Relaxed surfaces of CW2Pt2 (P-3m1)

Miller indices refer to the conventional cell with roughly a = 2.9 Å, c = 9.2 Å. A slab's termination, or an adsorbate's site, needn't be the most stable one. Unless it was free, the lattice is the bulk crystal's, which may come from another functional.

A (0001) slab (2 C, 4 Pt and 4 W atoms), relaxed in r2SCAN:
10
Lattice="3.035 0 0 -1.5175 2.6284 0 0 0 29.9149" pbc="T T F"
Pt 0 1.752 7.407
W 1.518 0.876 9.464
C 0 0 10.599
W 0 1.752 11.764
Pt 1.518 0.876 13.834
Pt 0 1.752 16.081
W 1.518 0.876 18.151
C 0 0 19.316
W 0 1.752 20.451
Pt 1.518 0.876 22.508
